Relaxed crystal structures

SmUN2 (P4/mmm), relaxed in r2SCAN:
{"group": "P4/mmm", "cell": {"a": 3.529, "c": 4.953}, "sites": [["Sm", "1a", 0, 0, 0], ["U", "1d", 0.5, 0.5, 0.5], ["N", "1b", 0, 0, 0.5], ["N", "1c", 0.5, 0.5, 0]]}

PrThN2 (P4/mmm), relaxed in r2SCAN:
{"group": "P4/mmm", "cell": {"a": 3.673, "c": 5.161}, "sites": [["Pr", "1a", 0, 0, 0], ["Th", "1d", 0.5, 0.5, 0.5], ["N", "1b", 0, 0, 0.5], ["N", "1c", 0.5, 0.5, 0]]}

HoHfN2 (P4/mmm), relaxed in r2SCAN:
{"group": "P4/mmm", "cell": {"a": 3.307, "c": 4.661}, "sites": [["Ho", "1a", 0, 0, 0], ["Hf", "1d", 0.5, 0.5, 0.5], ["N", "1b", 0, 0, 0.5], ["N", "1c", 0.5, 0.5, 0]]}

ErUN2 (P4/mmm), relaxed in r2SCAN:
{"group": "P4/mmm", "cell": {"a": 3.442, "c": 4.829}, "sites": [["Er", "1a", 0, 0, 0], ["U", "1d", 0.5, 0.5, 0.5], ["N", "1b", 0, 0, 0.5], ["N", "1c", 0.5, 0.5, 0]]}
